Relaxed structures: MgMo on amorphous HfO2

The learned potential PET-MAD made the oxide and the electrode by melting and quenching. DFT then relaxed the atoms toward forces of 0.1 eV/Å.

A periodic stack of oxide and electrode (Hf42Mg31Mo31O84), relaxed in r2SCAN:
188
Lattice="10.5 0 0 0 10.5 0 0 0 25.8619" pbc="T T T"
Hf 3.868 5.753 0.269
Hf 5.431 0.127 0.383
O 8.73 2.995 0.425
O 1.155 2.171 0.848
O 6.922 9.188 0.904
Hf 6.86 7.069 1.114
O 0.18 7.858 1.168
O 9.012 0.625 1.492
O 0.541 4.718 1.496
O 3.233 4.232 1.653
O 5.384 5.82 1.724
O 2.934 6.874 1.735
O 1.942 10.003 1.69
O 4.599 9.661 1.974
Hf 10.46 9.756 2.045
O 6.172 1.277 2.117
O 8.606 6.586 2.238
Hf 1.715 3.222 2.514
Hf 0.128 6.36 2.537
Hf 8.425 2.314 2.551
Hf 3.077 8.693 2.874
O 6.578 7.799 3.026
Hf 6.845 9.803 3.008
O 10.217 2.942 3.247
O 8.93 9.036 3.242
Hf 3.993 5.374 3.253
O 5.234 3.676 3.485
Hf 4.801 1.728 3.633
O 2.776 1.789 3.563
O 1.149 7.827 3.607
O 0.288 0.242 3.849
O 8.006 0.927 3.937
O 7.813 3.697 3.881
O 2.07 4.699 3.986
O 4.125 7.288 4.054
Hf 8.17 7.266 4.231
O 9.728 5.799 4.309
O 5.328 10.421 4.316
O 2.552 9.618 4.785
Hf 9.666 3.868 5.079
O 7.372 9.169 5.101
O 6.682 6.138 5.178
Hf 9.243 10.284 5.185
Hf 1.595 0.999 5.319
Hf 6.338 4.043 5.264
O 4.375 4.969 5.345
O 5.586 2.096 5.593
O 9.643 8.167 5.647
Hf 1.28 8.255 5.668
O 10.264 1.977 5.778
Hf 4.867 6.962 5.957
Hf 6.189 -0.001 6.233
O 2.683 2.551 6.168
Hf 2.457 4.589 6.23
O 2.578 6.754 6.201
O 8.107 3.839 6.412
O 0.482 4.544 6.457
O 0.561 10.097 6.462
O 5.062 8.807 6.627
O 8.137 0.597 6.776
Mg 4.331 2.228 7.382
Mg 8.821 7.855 7.514
Mg 8.948 2.296 7.618
Mg 3.613 9.542 7.823
Mg 7.815 5.111 8.005
Mg 2.309 6.902 8.495
Mo 0.479 4.604 8.623
Mo 6.283 8.334 8.615
Mg 4.942 5.408 8.705
Mg 0.536 9.519 8.685
Mo 7.683 10.341 8.753
Mo 5.446 0.54 9.45
Mo 10.187 6.592 9.583
Mo 6.26 3.024 9.803
Mg 0.529 2.235 10.116
Mg 3.228 3.346 10.102
Mo 9.029 4.14 10.29
Mg 2.714 0.084 10.448
Mo 7.131 6.7 10.367
Mo 8.739 8.633 10.497
Mg 4.351 7.976 10.556
Mo 8.132 1.664 10.778
Mo 1.343 5.388 11.3
Mo 1.208 7.913 11.525
Mo 5.267 1.654 11.644
Mo 6.68 9.761 11.597
Mg 4.96 4.996 11.716
Mg 0.014 0.004 11.839
Mo 9.03 6.305 12.019
Mo 7.48 3.825 12.432
Mo 4.114 9.726 12.744
Mg 2.536 1.772 12.827
Mg 10.252 3.493 12.8
Mo 6.353 7.566 12.92
Mo 3.306 7.034 13.006
Mo 8.128 0.876 13.252
Mo 8.936 8.616 13.438
Mo 2.597 4.62 13.481
Mo 0.507 6.461 13.652
Mg 5.172 2.662 14.134
Mg 1.478 9.105 14.136
Mo 8.324 5.737 14.346
Mo 8.011 3.005 14.637
Mo 6.246 10.26 14.581
Mg 0.324 1.429 14.817
Mg 5.29 5.504 14.75
Mo 3.766 0.223 15.06
Mo 4.188 8.196 15.212
Mo 2.353 6.316 15.458
Mo 6.902 7.866 15.467
Mg 0.086 4.348 15.642
Mo 9.784 7.375 15.672
Mg 8.74 10.227 15.928
Mg 3.187 3.694 16.376
Mg 6.051 1.927 16.713
Mg 7.548 5.147 16.875
Mg 1.835 8.821 16.938
Mg 1.909 1.292 17.417
Mg 5.297 9.434 17.404
Mg 4.485 6.456 17.713
Mg 0.789 6.197 17.856
Mg 8.351 8.233 18.122
O 5.842 1.632 18.757
O 8.522 10.231 19.139
Hf 4.334 2.917 19.244
O 5.873 9.175 19.375
O 0.27 5.205 19.522
O 7.832 6.976 19.629
O 4.986 6.671 19.725
Hf 1.308 3.477 19.823
O 3.066 4.53 19.786
Hf 10.322 0.107 19.959
Hf 6.784 0.345 19.975
O 10.331 2.102 20.276
O 2.979 1.989 20.366
O 1.73 10.015 20.548
O 5.506 4.021 20.611
Hf 9.359 6.128 20.642
Hf 6.365 7.759 20.784
O 10.066 8.426 20.753
Hf 4.134 5.574 21.175
O 8.717 4.28 21.261
O 7.523 1.685 21.352
O 5.167 0.547 21.507
Hf 1.484 8.225 21.537
Hf 3.207 0.466 21.694
O 2.379 6.432 21.654
O 7.222 9.521 21.713
Hf 6.952 3.53 21.843
O 1.101 3.579 21.917
O 9.867 0.341 21.975
O 8.071 7.08 22.213
O 10.493 6.309 22.339
O 3.254 9.005 22.287
Hf 9.906 2.426 22.366
O 5.136 7.092 22.353
Hf 9.084 8.934 22.68
O 3.572 4.397 22.812
Hf 6.61 0.652 23.156
Hf 1.558 5.176 23.184
O 0.669 8.8 23.2
O 5.644 2.545 23.296
O 7.135 4.777 23.397
O 2.734 1.286 23.457
O 8.164 2.331 23.603
O 9.937 4.146 23.742
Hf 8.857 5.975 23.879
Hf 4.19 8.163 23.937
O 8.214 10.201 24.007
Hf 3.834 2.93 24.199
O 5.323 9.89 24.251
O 0.154 1.801 24.393
O 2.742 6.687 24.487
O 9.246 7.856 24.461
O 2.144 3.954 24.856
O 0.349 5.929 24.944
Hf 7.006 3.632 25.039
O 2.613 9.199 25.032
Hf 0.807 7.961 25.114
Hf 8.999 0.97 25.331
O 6.794 1.401 25.373
O 5.051 4.09 25.404
Hf 1.918 0.573 25.474
O 5.212 7.201 25.45
Hf 0.232 3.74 25.605
O 7.765 5.546 25.652
O 0.082 10.04 25.693
O 3.817 1.373 25.806

A periodic stack of oxide and electrode (Hf42Mg31Mo31O84), relaxed in r2SCAN:
188
Lattice="10.5 0 0 0 10.5 0 0 0 26.4326" pbc="T T T"
O 0.891 0.766 0.141
O 6.857 8.74 0.142
O 9.501 7.831 0.249
Hf 7.602 0.097 0.256
Hf 5.484 3.05 0.255
O 4.688 1.082 0.434
O 7.268 2.042 0.736
Hf 2.681 7.227 0.829
O 1.191 5.64 0.953
O 3.957 8.898 1.034
O 9.218 10.282 1.388
O 4.043 3.137 1.711
O 9.744 3.237 1.77
O 7.091 6.747 1.773
Hf 5.677 8.256 1.83
O 6.236 4.141 1.914
O 4.286 6.448 1.871
Hf 0.209 1.271 1.965
O 2.494 0.567 2.067
O 1.578 8.35 2.064
O 6.387 10.226 2.122
Hf 10.036 8.352 2.184
Hf 4.399 1.187 2.505
O 9.547 6.324 2.571
Hf 7.773 2.997 2.666
Hf 0.271 4.767 2.667
Hf 4.46 4.749 2.918
O 2.379 4.993 3.296
O 0.311 10.291 3.314
O 8.875 1.423 3.458
O 8.522 8.524 3.541
O 0.915 2.461 3.594
O 6.28 1.82 3.651
Hf 7.586 6.524 3.777
O 6.027 8.111 3.831
Hf 2.141 9.483 3.782
O 8.303 4.476 3.925
Hf 7.592 10.367 3.901
O 4.071 10.3 3.969
O 0.609 7.759 4.12
O 3.859 2.588 4.217
O 5.735 5.377 4.376
O 3.251 7.959 4.707
O 0.474 4.856 4.856
Hf 2.134 3.381 4.993
Hf 1.943 6.462 5.047
Hf 10.408 1.171 5.178
O 8.719 6.672 5.443
O 6.365 10.388 5.431
O 9.011 10.18 5.463
Hf 5.107 1.572 5.576
Hf 4.908 8.905 5.611
O 1.167 9.838 5.621
Hf 9.854 8.355 5.673
O 3.25 5.025 5.815
O 9.285 2.612 5.956
Hf 9.001 4.528 6.048
O 1.465 2.048 6.158
Hf 5.308 5.27 6.446
O 5.811 7.25 6.372
O 4.054 0.221 6.503
O 1.018 7.179 6.604
O 5.168 3.141 6.74
O 7.211 4.61 6.845
Mg 1.613 8.998 7.464
Mg 0.675 6.014 8.171
Mg 6.493 3.251 8.363
Mo 5.707 7.86 8.374
Mg 4.035 10.369 8.422
Mg 9.38 8.482 8.88
Mo 3.432 7.553 9.234
Mg 6.92 0.028 9.356
Mg 3.324 4.535 9.635
Mg 8.611 5.493 9.682
Mg 0.322 3.246 10.121
Mo 5.642 6.287 10.157
Mg 4.913 1.814 10.678
Mo 4.69 9.163 10.819
Mo 1.167 6.023 10.873
Mo 7.394 8.074 10.895
Mg 1.655 8.87 10.984
Mg 2.192 1.163 11.312
Mg 7.785 2.794 11.428
Mg 9.342 10.409 11.355
Mo 9.713 7.27 11.622
Mo 3.482 6.664 11.781
Mo 5.323 4.499 11.858
Mo 6.456 10.46 12.317
Mo 2.323 3.978 12.398
Mo 7.493 5.89 12.433
Mo 10.073 4.527 12.541
Mo 0.029 2.204 12.983
Mo 5.529 7.811 12.967
Mo 3.808 10.254 13.288
Mo 5.133 2.461 13.494
Mg 1.323 6.779 13.579
Mg 0.715 9.873 13.646
Mo 8.161 1.14 13.781
Mg 8.369 8.632 13.759
Mo 4.156 5.299 13.997
Mo 2.639 2.012 14.158
Mo 7.133 4.109 14.207
Mo 3.554 8.207 14.493
Mo 1.546 4.243 14.83
Mg 9.221 5.967 14.754
Mo 6.086 9.996 14.791
Mo 6.134 6.52 15.014
Mo 9.611 3.076 15.171
Mo 6.881 2.126 15.846
Mo 9.236 0.257 15.865
Mo 4.21 3.423 15.852
Mg 0.382 7.956 16.191
Mg 2.093 10.098 16.168
Mo 4.403 1.006 16.26
Mg 3.146 6.133 16.526
Mg 7.97 8.092 16.649
Mg 1.386 2.234 16.854
Mg 7.556 4.881 16.907
Mg 4.724 8.662 16.989
Mg 0.031 4.923 17.264
Mg 6.889 0.04 17.626
Mo 8.754 2.358 17.559
Mg 5.883 3.032 18.235
Mg 10.299 10.363 18.441
Mg 2.852 4.158 19.09
Hf 3.722 1.062 19.195
Mg 6.026 6.152 19.279
O 9.614 1.567 19.421
O 7.042 9.954 19.588
O 2.148 2.254 19.7
O 5.393 2.033 19.885
Hf 8.621 4.435 19.919
Hf 7.733 1.329 20.209
O 4.932 4.737 20.348
O 5.037 7.47 20.423
O 3.966 10.076 20.418
O 0.704 10.232 20.397
O 7.656 6.117 20.518
O 2.293 5.305 20.617
O 10.406 3.881 20.825
Hf 0.482 1.806 20.905
Hf 5.716 9.386 20.914
O 7.5 3.242 21.043
O 10.135 7.03 21.133
Hf 3.9 6.196 21.477
Hf 5.464 3.165 21.663
Hf 0.535 8.778 21.711
O 9.129 1.09 21.849
O 6.5 0.657 21.872
Hf 0.7 5.467 21.868
O 2.144 7.474 22.068
O 3.929 2.102 22.288
Hf 8.15 6.971 22.315
O 6.551 8.446 22.559
O 9.278 8.736 22.727
O 1.128 2.043 22.829
O 4.256 4.569 22.785
O 9.264 5.288 22.859
O 6.734 5.604 23.254
Hf 7.789 1.088 23.397
O 4.368 7.121 23.363
O 6.653 2.804 23.5
O 1.687 4.727 23.457
O 1.073 9.488 23.567
Hf 2.885 2.954 23.676
Hf 8.085 4.224 24.127
Hf 2.565 7.96 24.102
O 9.111 2.497 24.25
O 0.567 6.968 24.231
Hf 5.049 5.431 24.486
O 8.078 7.606 24.531
Hf 5.904 8.631 24.502
Hf 0.402 1.49 24.697
Hf 9.932 8.601 24.738
O 4.013 9.325 24.742
O 6.687 0.024 24.765
O 2.603 1.266 24.808
O 9.23 0.068 25.005
O 4.203 3.678 25.233
O 0.965 3.269 25.396
Hf 0.806 5.226 25.381
O 2.891 6.309 25.416
O 9.223 5.216 25.624
O 6.679 4.599 25.686
O 5.715 6.934 25.66
O 1.798 8.685 25.933
Hf 7.778 6.598 26.299
Hf 2.901 10.486 26.323

A periodic stack of oxide and electrode (Hf42Mg31Mo31O84), relaxed in r2SCAN:
188
Lattice="10.5 0 0 0 10.5 0 0 0 25.5353" pbc="T T T"
O 6.258 0.549 0.125
O 0.809 0.661 0.109
Hf 2.707 10.377 0.088
Hf 0.539 4.109 0.153
O 9.806 5.721 0.71
O 9.318 8.293 0.829
Hf 5.771 9.171 0.811
O 1.757 5.855 0.984
O 7.871 2.172 1.218
O 7.16 5.155 1.239
O 2.297 3.522 1.287
O 4.271 5.74 1.26
Hf 9.895 1.213 1.398
O 4.839 2.603 1.4
Hf 0.635 7.525 1.374
O 7.042 7.592 1.441
O 1.859 9.186 1.629
O 4.117 10.442 1.744
O 10.046 3.261 1.774
Hf 6.204 1.346 2.255
O 4.81 8.082 2.332
Hf 5.788 6.266 2.442
Hf 3.097 1.817 2.534
Hf 8.162 3.903 2.453
O 6.856 9.958 2.474
O 1.077 1.355 2.644
Hf 8.454 8.635 2.675
Hf 2.657 5.216 2.792
O 9.523 10.396 2.904
Hf 3.255 8.992 3.134
O 2.108 7.282 3.237
O 10.024 7.455 3.154
O 7.332 2.389 3.625
O 3.514 3.573 3.598
O 6.541 4.827 3.749
O 4.868 1.403 3.772
O 9.087 4.782 3.926
O 4.271 6.018 4.035
O 7.374 7.466 4.083
O 2.742 0.196 4.196
O 1.199 5.081 4.224
Hf 0.579 0.562 4.44
Hf 4.997 4.034 4.902
Hf 0.656 7.154 4.873
O 4.469 8.829 5.013
O 0.501 9.168 5.037
O 9.534 1.796 5.052
O 1.415 2.385 5.278
Hf 10.368 3.803 5.273
Hf 7.784 5.765 5.354
Hf 4.543 0.491 5.529
Mg 6.608 8.658 5.483
O 6.63 0.08 5.718
Hf 7.633 1.919 5.791
Hf 4.133 6.99 5.934
O 5.664 2.498 5.971
O 9.771 6.144 5.99
O 8.299 3.871 6.191
O 5.821 5.547 6.163
O 3.552 4.535 6.303
O 2.189 7.19 6.265
O 3.308 1.249 6.849
Hf 2.399 3.044 6.961
O 0.545 3.958 7.188
Mg 9.497 5.182 7.924
Mg 6.638 10.186 8.021
Mg 4.519 5.001 8.086
Mg 6.827 7.139 8.144
Mg 1.673 7.267 8.264
Mg 3.786 0.979 8.819
Mg 6.737 3.144 8.917
Mg 8.94 1.147 8.994
Mg 0.981 3.446 9.43
Mg 4.213 8.457 9.454
Mg 9.422 8.465 9.681
Mg 1.135 0.133 9.781
Mo 3.837 3.464 10.297
Mo 8.094 5.71 10.375
Mo 2.847 5.822 10.354
Mo 5.45 6.041 10.598
Mo 0.11 6.104 10.587
Mg 5.822 0.942 10.802
Mo 8.932 3.39 10.887
Mg 6.842 8.599 11.18
Mo 1.55 8.148 11.368
Mo 6.26 3.715 11.634
Mo 2.413 1.98 11.697
Mo 3.244 10.07 11.746
Mo 1.018 4.217 12.089
Mo 4.303 7.594 12.38
Mg 10.26 10.22 12.451
Mo 3.972 4.754 12.635
Mo 9.351 7.071 12.615
Mo 6.603 6.259 12.936
Mg 7.685 1.604 12.959
Mo 4.625 2.084 13.145
Mo 8.471 4.423 13.051
Mo 1.837 6.477 13.195
Mo 5.24 10.144 13.456
Mo 10.458 2.637 13.634
Mo 7.816 9.219 13.891
Mg 1.985 0.797 14.181
Mo 2.568 3.716 14.425
Mo 6.076 3.885 14.647
Mo 10.373 5.185 14.64
Mg 2.992 8.662 14.604
Mo 4.458 6.09 14.79
Mg 0.056 8.209 14.868
Mo 8.027 6.552 14.981
Mo 6.019 8.334 15.133
Mo 9.461 0.785 15.204
Mo 7.093 0.884 15.569
Mo 8.398 3.366 15.572
Mo 1.924 5.862 15.801
Mg 4.222 1.351 15.888
Mg 0.777 3.021 16.575
Mg 8.377 8.932 16.7
Mg 1.047 10.21 16.92
Mg 3.747 4.225 17.04
Mg 6.404 5.975 17.055
Mg 3.742 7.625 17.183
Mg 9.605 5.896 17.34
Mg 6.331 2.817 17.512
Mg 5.829 10.114 17.688
Mg 8.831 1.276 17.883
O 0.636 6.762 18.761
O 4.46 4.027 18.89
O 0.964 10.004 18.908
O 1.252 2.938 19.001
O 3.493 7.656 19.135
O 9.353 4.916 19.239
O 6.324 6.317 19.153
O 6.84 2.856 19.508
Hf 0.899 4.869 19.533
O 5.805 9.425 19.556
O 8.848 8.544 19.798
Hf 0.924 1.245 19.921
O 9.371 1.322 19.906
Hf 7.503 4.78 19.872
Hf 4.258 5.888 19.878
Hf 0.314 8.29 19.895
O 3.279 0.874 20.334
Hf 3.9 9.244 20.288
Hf 4.726 2.619 20.355
Hf 7.029 8.004 20.351
O 2.579 5.224 20.82
Hf 7.818 1.865 21.13
O 1.923 8.985 21.134
O 5.47 4.551 21.187
O 5.011 7.462 21.203
O 7.767 6.241 21.394
O 5.908 1.488 21.463
O 0.26 4.33 21.466
O 0.17 7.118 21.652
O 8.012 3.743 21.765
O 1.07 1.472 21.918
O 3.477 2.885 22.02
O 7.022 8.893 22.189
O 4.294 9.768 22.252
Hf 3.116 0.896 22.501
Hf 9.468 5.643 22.521
Hf 1.957 4.175 22.623
O 8.31 1.072 22.948
O 10.191 9.709 22.883
Hf 1.28 8.285 22.989
Hf 6.315 4.715 23.065
O 3.117 7.337 23.143
Hf 5.18 8.163 23.159
Hf 8.394 9.296 23.643
O 1.956 10.19 23.665
Hf 0.097 1.099 23.782
O 9.15 7.411 23.789
O 0.519 5.145 23.854
O 5.403 6.25 23.922
O 8.047 5.159 24
O 1.637 2.706 24.151
O 5.978 3.149 24.23
O 3.185 4.721 24.256
O 3.918 1.138 24.354
O 6.771 8.47 24.671
Hf 7.523 1.847 24.767
O 9.593 2.656 24.792
O 1.45 7.774 24.986
Hf 3.233 6.568 25.066
O 4.176 8.605 25.135
O 8.885 0.199 25.157
Hf 3.728 2.892 25.304
Hf 8.206 6.595 25.51

A periodic stack of oxide and electrode (Hf42Mg31Mo31O84), relaxed in r2SCAN:
188
Lattice="10.5 0 0 0 10.5 0 0 0 26.1372" pbc="T T T"
O 4.525 0.733 0.026
O 8.776 8.846 0.001
O 9.384 0.661 0.207
Hf 3.023 2.218 0.17
Hf 3.349 7.475 0.382
O 1.043 1.817 0.485
Hf 7.23 7.615 0.508
O 6.98 0.205 0.943
O 8.68 3.225 0.874
O 5.291 8.209 1.03
O 9.168 6.57 1.063
O 1.605 6.67 1.159
O 2.984 9.234 1.317
O 4.103 5.888 1.441
O 6.764 5.728 1.503
O 5.579 3.372 1.606
O 2.768 3.561 1.646
Hf 4.957 10.181 1.656
O 0.538 9.771 1.753
Hf 7.266 2.093 1.852
Hf 9.015 9.787 1.926
O 3.323 1.165 2.164
Hf 8.847 4.926 2.173
O 7.605 8.393 2.405
Hf 2.304 5.283 2.571
O 0.206 4.339 2.793
O 8.562 0.875 3.03
Hf 2.085 10.281 3.022
O 5.763 1.222 3.073
Hf 5.342 5.566 3.127
O 7.881 3.4 3.243
Hf 4.104 2.859 3.286
O 4.345 9.646 3.593
O 8.146 5.82 3.833
O 1.042 1.265 3.867
O 3.456 6.297 3.996
O 9.557 9.055 3.953
Hf 7.754 7.741 4.338
Hf 0.484 3.098 4.355
O 2.429 3.903 4.381
O 5.574 3.995 4.405
O 0.99 6.615 4.387
O 5.795 7.218 4.393
O 2.07 9.052 4.64
Hf 3.988 8.078 4.948
Hf 5.454 0.342 5.013
Hf 8.796 0.404 5.037
O 7.199 9.638 5.003
O 3.999 1.718 5.081
O 9.308 2.392 5.247
Hf 7.398 3.42 5.173
Hf 0.327 8.269 5.442
O 6.972 1.555 5.683
Hf 2.135 5.638 5.7
O 0.331 4.48 5.947
O 8.968 7.378 5.972
O 10.237 10.133 6.245
O 4.682 9.457 6.261
O 3.397 7.049 6.562
O 7.883 4.619 6.656
Mg 3.273 2.314 6.789
Hf 9.552 5.695 6.93
O 0.837 6.862 6.999
Mg 0.476 0.744 7.699
Mg 4.27 8.611 8.027
Mg 4.392 4.572 8.528
Mg 7.546 4.046 8.588
Mg 1.648 6.141 8.816
Mg 5.454 1.688 9.272
Mg 0.003 3.581 9.36
Mo 2.557 2.379 9.45
Mg 6.323 6.799 9.881
Mg 8.3 9.257 9.985
Mo 8.477 1.622 10.114
Mo 3.09 0.083 10.171
Mo 0.502 0.893 10.344
Mg 9.168 5.965 10.542
Mg 0.699 8.343 10.566
Mo 5.471 9.64 10.591
Mg 3.517 7.475 10.874
Mg 6.627 3.627 11.304
Mg 3.825 4.407 11.379
Mo 1.23 5.36 11.548
Mo 9.406 2.947 11.913
Mo 6.817 0.847 12.002
Mo 4.157 1.585 11.969
Mo 1.565 2.44 11.979
Mg 1.802 9.921 12.574
Mg 9.483 10.459 12.624
Mg 7.299 8.324 12.844
Mo 4.58 9.375 12.857
Mo 10.224 7.475 13.251
Mg 7.832 5.27 13.408
Mo 2.192 6.863 13.431
Mg 4.98 6.258 13.573
Mo 0.1 4.627 13.654
Mo 5.409 3.231 13.917
Mo 2.69 3.944 13.908
Mo 8.216 2.373 14.151
Mo 5.843 0.638 14.329
Mo 0.48 1.725 14.331
Mo 3.029 1.015 14.381
Mo 0.673 9.082 14.895
Mo 3.155 8.758 14.997
Mg 8.304 9.841 15.38
Mo 9.243 6.63 15.483
Mo 9.366 4.048 15.704
Mo 1.187 6.172 15.668
Mo 6.479 4.416 15.825
Mo 1.529 3.183 15.963
Mo 3.772 5.136 15.951
Mg 6.15 7.401 16.103
Mo 4.159 2.546 16.176
Mo 4.97 10.183 16.272
Mo 6.693 1.997 16.596
Mg 2.058 0.383 16.958
Mg 9.684 1.536 16.976
Mg 10.304 8.407 17.437
Mg 3.351 7.747 17.698
Mg 8.228 5.328 17.846
Mg 1.801 4.739 18.27
Mg 7.056 9.917 18.383
Mg 4.776 1.201 18.621
Mg 5.034 4.398 18.566
O 10.485 8.871 19.389
O 7.719 4.483 19.581
Hf 7.544 2.478 19.744
Hf 10.181 0.281 19.75
O 3.156 4.188 19.81
O 3.219 7.842 19.849
O 5.464 2.739 19.907
O 0.824 5.515 19.914
O 5.879 9.389 20.057
O 3.615 0.715 20.238
O 8.262 0.117 20.314
O 5.246 5.811 20.279
O 8.199 7.642 20.431
Hf 10.198 7.141 20.457
O 9.572 2.523 20.614
Hf 3.292 6.017 20.782
Hf 4.042 9.385 20.881
Hf 3.766 2.662 21.034
Hf 7.118 5.841 20.964
Hf 0.308 4.083 21.396
Hf 7.243 9.148 21.539
O 0.28 0.441 21.65
O 1.779 2.611 21.662
O 9.336 5.592 21.709
O 7.196 2.061 21.87
O 0.862 7.745 21.866
O 1.958 5.136 22.258
O 6.812 7.303 22.421
Hf 9.072 1.474 22.509
O 4.396 3.986 22.509
O 7.018 4.629 22.532
O 3.796 7.082 22.488
O 5.339 9.375 22.563
O 2.704 9.716 22.559
Hf 1.797 1.035 22.933
O 3.986 1.502 22.872
O 9.838 3.468 23.139
O 8.276 10.098 23.05
Hf 6.036 2.903 23.406
Hf 2.049 7.892 23.392
Hf 8.591 5.2 23.801
Hf 5.476 7.456 23.882
Hf 2.982 4.641 23.976
O 0.16 0.984 24.123
O 9.439 6.917 24.114
Hf 4.457 10.462 24.214
O 6.143 1.048 24.277
O 8.412 1.909 24.41
O 1.817 3.199 24.671
O 1.927 6.28 24.721
O 3.764 8.496 24.712
O 2.504 0.521 24.878
O 6.945 3.876 24.907
O 6.381 8.941 24.949
O 4.42 5.97 24.955
O 0.982 8.586 25.034
Hf 7.784 0.015 25.057
O 6.899 6.347 25.055
O 4.348 3.407 25.161
Hf 10.064 2.709 25.434
O 9.97 4.768 25.373
Hf 0.054 6.746 25.735
Hf 0.767 10.403 25.914
Hf 5.661 4.764 26.121

A periodic stack of oxide and electrode (Hf42Mg31Mo31O84), relaxed in r2SCAN:
188
Lattice="10.5 0 0 0 10.5 0 0 0 26.7748" pbc="T T T"
Hf 1.899 5.055 0.117
Hf 0.94 1.491 0.287
O 7.577 5.383 0.607
Hf 7.448 1.339 0.69
O 9.446 2.145 0.677
Hf 10.05 8.639 0.675
O 5.496 2.313 0.828
O 0.819 10.131 1.182
O 5.955 10.417 1.319
O 10.256 4.74 1.377
O 8.532 9.935 1.448
O 1.083 7.639 1.591
O 3.583 9.418 1.651
O 6.554 7.447 1.803
O 5.391 4.756 1.933
O 2.159 5.385 2.015
O 1.081 2.275 2.149
O 7.596 2.962 2.17
O 9.24 7.373 2.181
Hf 9.65 3.129 2.645
Hf 7.146 5.538 2.694
Hf 1.929 9.114 2.773
O 3.767 1.387 2.862
Hf 5.302 2.913 2.868
Hf 0.503 6.02 2.949
Hf 7.887 8.674 2.944
Hf 4.984 10.291 3.094
O 8.968 4.938 3.521
Hf 2.112 2.259 3.845
O 1.249 0.199 3.877
O 6.199 1.372 3.888
O 0.832 3.942 3.987
O 9.204 1.863 4.125
O 1.241 7.681 4.142
O 3.796 3.469 4.157
O 7.493 6.89 4.246
O 3.591 9.218 4.153
O 6.469 4.159 4.303
O 6.29 9.176 4.251
O 9.083 9.393 4.401
O 4.644 6.264 4.894
Hf 10.241 0.447 5.217
Hf 7.416 2.329 5.31
O 0.079 5.843 5.41
Hf 4.483 8.067 5.517
Hf 8.484 5.731 5.564
O 1.067 2.012 5.673
Hf 4.683 4.474 5.727
O 8.806 3.73 6.129
Hf 7.712 9.146 6.098
O 8.182 0.634 6.164
Hf 0.775 3.999 6.169
Hf 0.805 7.666 6.168
O 5.776 2.772 6.393
O 2.721 4.224 6.415
O 8.943 7.514 6.508
O 2.786 7.946 6.576
O 0.207 9.54 6.644
O 5.809 8.912 6.785
Mg 8.58 3.82 8.217
Mg 5.521 2.307 8.284
Mg 3.1 4.2 8.482
Mg 3.366 7.385 8.452
Mg 8.446 7.135 8.627
Mg 10.322 9.512 8.647
Mg 5.881 5.629 8.672
Mo 6.453 9.374 8.76
Mg 0.73 5.758 9.022
Mo 8.192 0.944 9.387
Mg 0.717 2.083 9.478
Mg 3.228 10.385 9.585
Mo 5.892 0.707 10.473
Mo 6.918 3.533 10.572
Mo 5.493 8.429 10.795
Mo 3.595 2.494 10.883
Mo 8.072 9.05 10.928
Mg 9.652 4.141 10.99
Mo 7.314 6.134 11.336
Mg 2.705 7.864 11.295
Mg 10.222 7.065 11.387
Mo 0.081 10.102 11.387
Mg 4.531 5.245 11.525
Mo 8.434 1.615 11.643
Mo 1.393 1.627 12.251
Mo 3.634 0.366 12.358
Mo 5.618 2.534 12.395
Mo 1.533 4.971 12.439
Mo 6.582 10.316 12.766
Mo 6.262 7.43 13.141
Mo 8.61 5.21 13.363
Mo 8.729 8.18 13.426
Mo 1.268 8.659 13.428
Mo 9.634 0.23 13.547
Mo 3.075 3.307 13.537
Mo 10.372 3.141 13.582
Mo 3.253 6.46 13.878
Mo 4.13 8.976 14.027
Mg 7.701 2.349 14.323
Mg 5.7 4.734 14.339
Mo 5.036 1.081 14.398
Mo 0.363 6.183 14.368
Mg 2.025 0.661 14.921
Mg 7.211 9.712 15.316
Mo 1.463 4.011 15.373
Mo 8.229 6.83 15.392
Mo 10.416 8.964 15.402
Mg 5.408 7.379 15.949
Mo 2.554 8.09 15.94
Mg 9.176 4.253 16.216
Mo 3.175 5.598 16.222
Mg 9.935 1.378 16.285
Mg 3.927 2.817 16.39
Mg 4.327 10.15 16.824
Mg 6.81 1.652 17.059
Mg 6.146 4.965 17.332
Mg 0.483 6.538 17.3
Mg 8.614 8.784 17.6
Mg 1.276 9.873 17.771
Mg 1.526 3.388 18.235
Mg 3.816 7.299 18.57
O 6.673 5.221 19.131
Mg 8.423 6.188 19.284
O 2.252 2.398 19.883
O 10.415 6.674 20.199
O 4.559 7.805 20.481
O 8.115 7.919 20.517
Hf 1.388 0.715 20.559
O 7.038 2.054 20.607
O 8.758 4.555 20.598
Hf 6.766 4.139 20.744
O 1.488 8.992 20.693
O 9.788 10.435 20.674
O 3.432 0.232 20.836
O 6.224 10.088 20.784
O 4.784 3.286 20.862
Hf 0.074 4.914 21.116
Hf 10.07 8.414 21.108
Hf 8.019 0.489 21.447
Hf 5.161 1.274 21.386
O 2.247 5.197 21.54
Hf 3.313 8.845 21.543
Hf 2.874 3.324 21.565
Hf 6.416 8.084 21.602
O 6.427 6 21.745
O 0.653 2.907 21.76
O 1.259 0.382 22.708
O 3.813 1.981 22.849
O 7.152 3.845 22.825
O 7.696 9.378 22.755
O 6.434 1.091 22.988
O 8.986 1.452 22.96
O 0.108 5.779 23.027
O 4.719 9.261 22.999
O 10.252 8.412 23.106
O 2.45 7.883 23.219
O 4.183 5.899 23.413
Hf 2.119 5.674 23.548
Hf 0.283 2.095 23.595
Hf 6.212 5.466 23.687
O 2.189 3.61 23.818
O 6.255 7.593 23.784
Hf 7.543 2.444 24.202
Hf 1.278 9.463 24.249
Hf 6.386 9.894 24.264
Hf 9.615 6.987 24.547
O 9.431 3.258 24.569
O 5.515 3.544 24.687
Hf 4.148 7.615 24.656
O 7.99 5.763 24.801
Hf 3.785 2.494 24.872
O 0.544 0.705 25.145
O 4.956 0.799 25.079
O 2.624 6.38 25.45
O 3.01 9.256 25.378
O 7.533 0.632 25.486
O 0.361 8.35 25.592
O 0.042 5.757 25.796
O 5.406 6.087 25.775
O 5.507 8.777 25.909
O 8.486 8.102 26.003
O 7.457 3.144 26.173
O 0.921 3.376 26.268
O 3.62 3.995 26.415
Hf 9.301 4.203 26.385
O 2.893 1.362 26.454
Hf 6.861 7.206 26.627
Hf 4.208 10.316 26.716
Hf 5.688 4.186 26.766
